Relaxed structures from a DFT study of these cases:
- the reaction O-H* + HfCp(NMe2)3 → O-Hf(C5H5)(NMe2)2* + HNMe2 (HfCp(NMe2)3 = (cyclopentadienyl)tris(dimethylamido)hafnium) at a full inhibitor layer of acetic acid (bound by AcOH + OH* → C2H3O2* + H2O; 6.7 per nm²), less one molecule per cell, on amorphous HfO2 with 6.7 OH per nm²
- the reaction [C2H3O2]* + HfCp(NMe2)3 → NMe2* + [C2H3O2]Hf(C5H5)(NMe2)2* (HfCp(NMe2)3 = (cyclopentadienyl)tris(dimethylamido)hafnium) at a full inhibitor layer of acetic acid (bound by AcOH + OH* → C2H3O2* + H2O; 6.7 per nm²), less one molecule per cell, on amorphous HfO2 with 6.7 OH per nm²
- (cyclopentadienyl)tris(dimethylamido)hafnium adsorbed on a full inhibitor layer of acetic acid (bound by AcOH + OH* → C2H3O2* + H2O; 6.7 per nm²), less one molecule per cell, on amorphous HfO2 with 6.7 OH per nm²
- (cyclopentadienyl)tris(dimethylamido)hafnium adsorbed on a full inhibitor layer of acetic acid (bound by AcOH + OH* → C2H3O2* + H2O; 6.7 per nm²) on amorphous HfO2 with 6.7 OH per nm²

They can include metastable forms and reference structures, such as a clean host or a free molecule. Learned potentials proposed many of the starting structures, and made any amorphous part.

A slab (C25H51Hf29N3O70), relaxed in r2SCAN+rVV10 with the first 49 atoms held:
178
Lattice="11.0452 0 0 -0.3012 10.8186 0 0 0 35" pbc="T T F"
H 3.936 6.808 6
O 4.147 7.473 6.655
H 0.503 1.544 7.021
H 2.618 3.776 7.005
O 1.034 0.885 7.479
O 1.971 3.436 7.627
H 6.892 8.544 7.691
O 1.544 9.102 7.869
O 9.528 8.735 8.066
Hf 3.057 7.979 8.209
H 4.377 10.627 8.22
O 2.018 6.307 8.3
O 4.565 9.685 8.311
O 6.901 8.257 8.61
Hf -0.088 9.996 8.559
O 10.165 4.413 8.75
Hf 2.333 1.742 8.914
O 4.261 1.958 8.916
Hf 1.026 4.792 8.981
H 6.879 6.044 8.958
O 9.872 0.572 9.287
O 6.962 5.309 9.578
O 7.571 2.533 9.751
Hf 8.725 8.243 9.782
O 1.72 0.124 9.932
Hf 5.617 9.168 10.042
O 1.548 3.061 10.13
Hf 8.717 4.309 10.109
O 3.958 7.954 10.117
Hf 5.618 2.347 10.356
O 9.403 6.454 10.389
O 10.53 9.066 10.431
O 5.564 0.263 10.567
Hf 8.797 1.012 10.78
O 7.66 9.826 10.836
O 0.983 5.385 10.872
O 5.046 4.194 10.951
O 6.887 7.56 10.973
O 9.74 2.813 11.216
Hf 6.206 5.764 11.69
O 1.466 8.172 11.661
Hf 0.733 10.249 11.7
Hf -0.152 6.857 11.828
Hf 0.517 3.438 11.92
O 7.726 4.499 11.956
O 4.279 2.079 12.061
O 6.846 1.814 12.203
Hf 3.387 7.977 12.179
O 5.192 9.052 12.168
O 9.954 0.172 12.236
O 0.983 1.479 12.315
O 4.179 6.114 12.325
O 10.297 5.02 12.574
O 2.799 10.151 12.551
Hf 5.205 0.307 12.663
Hf 4.015 4.019 12.68
O 9.404 8.09 12.79
Hf 7.401 8.696 12.774
O 2.122 3.82 13.245
O 6.767 6.837 13.46
O 6.682 10.457 13.529
Hf 7.355 3.114 13.683
O 5.624 4.143 13.724
O 0.402 9.894 13.696
Hf 10.738 1.056 13.943
O 0.44 6.816 13.916
O 8.788 1.715 14.24
O -0.074 3.106 14.219
O 3.001 8.069 14.241
O 4.32 0.333 14.537
Hf 10.22 5.082 14.542
Hf 2.215 10.042 14.631
O 8.253 4.639 14.792
Hf 10.121 8.616 14.872
O 7.947 8.76 14.863
O 1.603 1.198 15.011
Hf 7.938 0.132 15.235
O 6.469 1.804 15.201
Hf 1.809 3.246 15.209
O 3.248 5.253 15.192
O 9.642 10.575 15.328
Hf 7.414 6.615 15.366
O 9.423 6.739 15.384
Hf 1.827 6.827 15.424
O 0.785 4.979 15.765
O 1.016 8.676 15.779
O 5.652 7.914 15.968
O 3.838 2.901 16.086
Hf 4.903 1.203 16.251
O 5.851 10.101 16.34
O 6.181 5.198 16.422
C 5.628 8.883 16.737
O 3.012 10.396 16.686
Hf 4.222 4.792 16.826
O 9.673 8.624 17.111
O 1.158 2.771 17.245
H 6.722 4.891 17.222
O 8.168 0.82 17.293
O 3.239 6.713 17.334
O 7.872 7.306 17.382
H 0.719 0.206 17.52
C 2.8 0.167 17.732
O 1.097 6.87 17.715
C 8.902 7.933 17.807
O 6.174 1.571 17.972
O 2.618 4.182 18.145
O 3.499 1.059 18.248
C 7.41 1.343 18.153
C 1.623 3.394 18.229
C 2.236 6.805 18.182
C 5.362 8.732 18.201
H 1.004 9.517 18.153
C 1.151 10.597 18.213
H 5.285 7.688 18.478
H 4.444 9.259 18.463
O 7.223 4.69 18.74
H 6.172 9.218 18.748
O 5.028 5.059 18.827
H 1.281 0.178 19.211
C 6.216 5.128 19.318
C 9.173 7.829 19.286
H 8.318 2.768 19.4
C 8.008 1.723 19.473
H 0.109 2.58 19.491
H 10.191 8.144 19.502
C 0.98 3.226 19.568
C 2.521 6.827 19.642
H 9.003 6.803 19.612
H 8.875 1.101 19.688
H 8.476 8.474 19.828
H 0.68 4.208 19.942
H 2.785 5.81 19.936
H 3.383 7.452 19.864
H 5.03 0.549 20.233
H 1.641 7.16 20.191
H 2.717 9.626 20.203
H 7.265 1.658 20.267
H 4.2 2.446 20.334
H 1.698 2.806 20.278
H 6.577 6.887 20.428
C 6.35 5.839 20.64
H 3.729 4.068 20.777
H 10.482 10.325 20.847
C 3.396 9.785 21.026
C 4.45 10.72 21.051
C 4.188 3.151 21.164
H 7.181 5.43 21.214
H 5.425 5.802 21.213
H 5.23 3.403 21.421
H 0.672 9.22 21.467
H 10.62 1.747 21.698
C 0.013 10.043 21.742
N 1.061 0.343 22.266
N 3.458 2.644 22.312
C 3.356 9.126 22.279
C 5.059 10.653 22.328
H 10.33 9.661 22.476
C 0.158 1.44 22.579
H 2.653 8.361 22.579
H 6.19 0.439 22.666
H 2.503 4.486 22.728
Hf 3.019 0.689 22.757
H 0.707 2.318 22.932
C 4.388 9.662 23.084
C 3.152 3.739 23.215
H 10.485 1.158 23.364
H 4.065 4.27 23.53
H 2.644 3.381 24.111
H 4.607 9.382 24.104
N 2.831 0.811 24.781
H 4.747 1.671 24.887
H 0.655 10.742 25.034
C 3.972 1.268 25.547
C 1.796 0.276 25.634
H 4.424 0.46 26.144
H 3.694 2.071 26.246
H 1.858 10.251 26.243
H 1.421 1.037 26.335

A slab (C25H51Hf29N3O70), relaxed in r2SCAN+rVV10 with the first 49 atoms held:
178
Lattice="11.0452 0 0 -0.3012 10.8186 0 0 0 35" pbc="T T F"
H 3.936 6.808 6
O 4.147 7.473 6.655
H 0.503 1.544 7.021
H 2.618 3.776 7.005
O 1.034 0.885 7.479
O 1.971 3.436 7.627
H 6.892 8.544 7.691
O 1.544 9.102 7.869
O 9.528 8.735 8.066
Hf 3.057 7.979 8.209
H 4.377 10.627 8.22
O 2.018 6.307 8.3
O 4.565 9.685 8.311
O 6.901 8.257 8.61
Hf -0.088 9.996 8.559
O 10.165 4.413 8.75
Hf 2.333 1.742 8.914
O 4.261 1.958 8.916
Hf 1.026 4.792 8.981
H 6.879 6.044 8.958
O 9.872 0.572 9.287
O 6.962 5.309 9.578
O 7.571 2.533 9.751
Hf 8.725 8.243 9.782
O 1.72 0.124 9.932
Hf 5.617 9.168 10.042
O 1.548 3.061 10.13
Hf 8.717 4.309 10.109
O 3.958 7.954 10.117
Hf 5.618 2.347 10.356
O 9.403 6.454 10.389
O 10.53 9.066 10.431
O 5.564 0.263 10.567
Hf 8.797 1.012 10.78
O 7.66 9.826 10.836
O 0.983 5.385 10.872
O 5.046 4.194 10.951
O 6.887 7.56 10.973
O 9.74 2.813 11.216
Hf 6.206 5.764 11.69
O 1.466 8.172 11.661
Hf 0.733 10.249 11.7
Hf -0.152 6.857 11.828
Hf 0.517 3.438 11.92
O 7.726 4.499 11.956
O 4.279 2.079 12.061
O 6.846 1.814 12.203
Hf 3.387 7.977 12.179
O 5.192 9.052 12.168
O 9.956 0.157 12.225
O 0.983 1.47 12.308
O 4.194 6.114 12.336
O 10.286 5.024 12.57
O 2.821 10.166 12.572
Hf 5.174 0.303 12.681
Hf 4.025 4.014 12.711
O 9.414 8.098 12.791
Hf 7.405 8.704 12.764
O 2.116 3.802 13.218
O 6.8 6.829 13.439
O 6.674 10.461 13.526
Hf 7.403 3.122 13.631
O 5.656 4.083 13.738
O 0.423 9.891 13.695
Hf 10.725 1.045 13.929
O 0.467 6.811 13.896
O 8.774 1.695 14.232
O 10.945 3.098 14.176
O 3.025 8.089 14.238
Hf 10.236 5.082 14.538
O 4.337 0.41 14.586
Hf 2.24 10.076 14.652
O 8.269 4.62 14.831
Hf 10.152 8.626 14.871
O 7.954 8.753 14.861
O 1.557 1.172 15.02
O 3.27 5.258 15.091
Hf 7.925 0.118 15.241
Hf 1.796 3.215 15.177
O 9.637 10.568 15.313
O 6.542 1.822 15.374
Hf 7.447 6.668 15.353
O 9.462 6.746 15.371
Hf 1.858 6.823 15.389
O 0.807 4.971 15.738
O 1.045 8.676 15.774
O 3.75 2.876 15.882
O 5.664 7.793 15.948
H 6.719 4.41 16.203
O 5.776 9.992 16.189
O 6.192 5.221 16.283
Hf 4.932 1.262 16.358
Hf 4.228 4.755 16.729
C 5.603 8.815 16.664
O 3.025 10.44 16.731
O 9.709 8.616 17.12
O 1.113 2.792 17.239
O 3.26 6.669 17.294
O 8.176 0.447 17.364
O 7.934 7.266 17.401
H 0.678 0.183 17.531
C 2.761 0.229 17.74
O 1.123 6.842 17.689
O 5.392 3.205 17.801
C 8.976 7.879 17.811
O 2.642 4.174 18.073
C 2.264 6.78 18.147
C 5.36 8.661 18.134
H 1.029 9.512 18.146
O 6.139 0.8 18.215
O 3.392 1.186 18.224
C 1.646 3.391 18.197
C 1.129 10.595 18.216
C 7.365 0.554 18.328
H 5.161 7.622 18.368
H 4.555 9.314 18.466
H 6.268 8.973 18.655
C 5.515 3.896 18.88
O 5.085 5.073 18.876
H 1.241 0.153 19.22
H 10.061 6.809 19.247
C 9.358 7.647 19.25
H 0.214 2.578 19.567
C 1.1 3.207 19.581
C 2.564 6.874 19.603
C 7.948 0.351 19.703
H 9.887 8.509 19.658
H 8.233 10.25 19.703
H 3.041 7.835 19.813
H 8.649 1.162 19.914
H 7.213 3.136 19.879
H 3.27 6.092 19.881
H 8.495 7.376 19.854
H 0.865 4.182 20.009
C 6.153 3.3 20.086
H 3.131 9.944 20.071
H 1.875 2.748 20.198
H 1.644 6.807 20.18
H 5.707 2.325 20.282
H 7.183 0.32 20.477
H 5.343 7.459 20.559
H 4.675 10.487 20.74
H 6.05 3.971 20.935
C 3.604 10.411 20.947
H 3.505 0.618 20.996
H 7.505 8.728 21.524
C 5.738 7.376 21.559
H 1.41 9.034 21.569
C 6.888 8.025 22.063
N 3.344 9.668 22.16
C 1.921 9.553 22.395
H 4.321 5.952 22.523
H 1.452 10.548 22.479
C 5.209 6.565 22.595
H 5.91 1.881 22.783
H 8.023 0.896 22.875
H 4.464 1.024 23.345
H 1.729 9.004 23.317
Hf 4.898 8.966 23.283
C 7.076 7.608 23.403
C 5.528 1.172 23.534
H 7.961 10.093 23.544
N 5.952 10.73 23.476
C 7.668 0.181 23.635
C 6.042 6.706 23.729
H 7.863 7.928 24.069
H 5.639 1.659 24.516
H 7.887 0.63 24.616
H 5.905 6.229 24.687
H 3.637 6.49 25.019
N 3.857 8.581 24.998
H 3.765 10.666 25.319
C 3.404 7.362 25.628
H 2.314 7.378 25.778
C 3.437 9.731 25.779
H 2.341 9.773 25.872
H 3.859 7.218 26.621
H 3.851 9.704 26.798

A slab (C14H28Hf28O70), relaxed in r2SCAN+rVV10 with the first 49 atoms held:
140
Lattice="11.0452 0 0 -0.3012 10.8186 0 0 0 30" pbc="T T F"
H 3.936 6.808 6
O 4.147 7.473 6.655
H 0.503 1.544 7.021
H 2.618 3.776 7.005
O 1.034 0.885 7.479
O 1.971 3.436 7.627
H 6.892 8.544 7.691
O 1.544 9.102 7.87
O 9.528 8.735 8.066
Hf 3.057 7.979 8.209
H 4.377 10.627 8.22
O 2.018 6.307 8.3
O 4.565 9.685 8.312
O 6.901 8.257 8.61
Hf -0.088 9.996 8.559
O 10.165 4.413 8.75
Hf 2.333 1.742 8.914
O 4.261 1.958 8.916
Hf 1.026 4.792 8.981
H 6.879 6.044 8.958
O 9.872 0.572 9.287
O 6.962 5.309 9.578
O 7.571 2.533 9.751
Hf 8.725 8.243 9.782
O 1.72 0.124 9.932
Hf 5.617 9.168 10.042
O 1.548 3.061 10.13
Hf 8.717 4.309 10.109
O 3.958 7.954 10.117
Hf 5.618 2.347 10.356
O 9.403 6.454 10.389
O 10.53 9.066 10.431
O 5.564 0.263 10.567
Hf 8.797 1.012 10.78
O 7.66 9.826 10.836
O 0.983 5.385 10.872
O 5.046 4.194 10.951
O 6.887 7.56 10.973
O 9.74 2.813 11.216
Hf 6.206 5.764 11.69
O 1.466 8.172 11.661
Hf 0.733 10.249 11.7
Hf -0.152 6.857 11.828
Hf 0.517 3.438 11.92
O 7.726 4.499 11.956
O 4.279 2.079 12.061
O 6.846 1.814 12.203
Hf 3.387 7.977 12.179
O 5.192 9.052 12.168
O 9.958 0.156 12.223
O 0.983 1.469 12.308
O 4.195 6.114 12.335
O 10.286 5.024 12.57
O 2.822 10.166 12.571
Hf 5.173 0.303 12.681
Hf 4.025 4.015 12.712
O 9.413 8.097 12.791
Hf 7.403 8.702 12.765
O 2.116 3.801 13.219
O 6.796 6.83 13.445
O 6.673 10.459 13.525
Hf 7.404 3.123 13.631
O 5.656 4.082 13.739
O 0.425 9.889 13.694
Hf 10.724 1.043 13.926
O 0.465 6.813 13.896
O 8.773 1.693 14.23
O 10.942 3.096 14.175
O 3.028 8.091 14.238
Hf 10.235 5.081 14.539
O 4.339 0.413 14.586
Hf 2.241 10.078 14.652
O 8.269 4.619 14.833
Hf 10.154 8.623 14.869
O 7.952 8.751 14.863
O 1.553 1.169 15.019
O 3.278 5.266 15.083
Hf 7.925 0.115 15.239
Hf 1.793 3.207 15.175
O 9.637 10.565 15.306
O 6.544 1.822 15.374
Hf 7.447 6.674 15.361
O 9.461 6.745 15.373
Hf 1.86 6.822 15.385
O 0.81 4.968 15.734
O 1.048 8.676 15.773
O 3.745 2.877 15.883
O 5.672 7.793 15.993
H 6.721 4.41 16.205
O 5.774 9.995 16.198
O 6.195 5.221 16.289
Hf 4.936 1.267 16.361
Hf 4.227 4.763 16.723
C 5.601 8.826 16.692
O 3.025 10.454 16.728
O 9.718 8.621 17.115
O 1.121 2.786 17.241
O 3.258 6.678 17.284
O 8.2 0.443 17.356
O 7.944 7.271 17.411
H 0.692 0.198 17.591
O 1.12 6.842 17.687
C 2.778 0.212 17.763
O 5.369 3.199 17.792
C 8.975 7.905 17.816
O 2.636 4.187 18.069
C 2.264 6.802 18.138
H 1.035 9.492 18.118
O 6.167 0.825 18.202
C 1.645 3.4 18.195
C 5.358 8.697 18.167
C 1.151 10.568 18.241
C 7.389 0.57 18.318
O 3.418 1.151 18.27
H 5.127 7.67 18.424
H 4.587 9.39 18.5
H 6.284 8.979 18.671
C 5.462 3.869 18.889
O 5.072 5.059 18.884
H 1.283 0.082 19.264
C 9.326 7.734 19.273
H 9.869 6.789 19.357
H 0.22 2.579 19.564
C 1.089 3.231 19.576
C 2.575 6.951 19.588
H 9.986 8.532 19.609
C 7.969 0.385 19.696
H 3.007 7.942 19.75
H 8.222 10.265 19.724
H 8.694 1.178 19.885
H 3.321 6.215 19.884
H 8.431 7.665 19.89
H 7.08 3.067 19.981
H 0.823 4.21 19.977
C 6.009 3.225 20.114
H 5.548 2.247 20.239
H 1.867 2.809 20.214
H 1.663 6.86 20.174
H 7.198 0.395 20.462
H 5.842 3.864 20.977
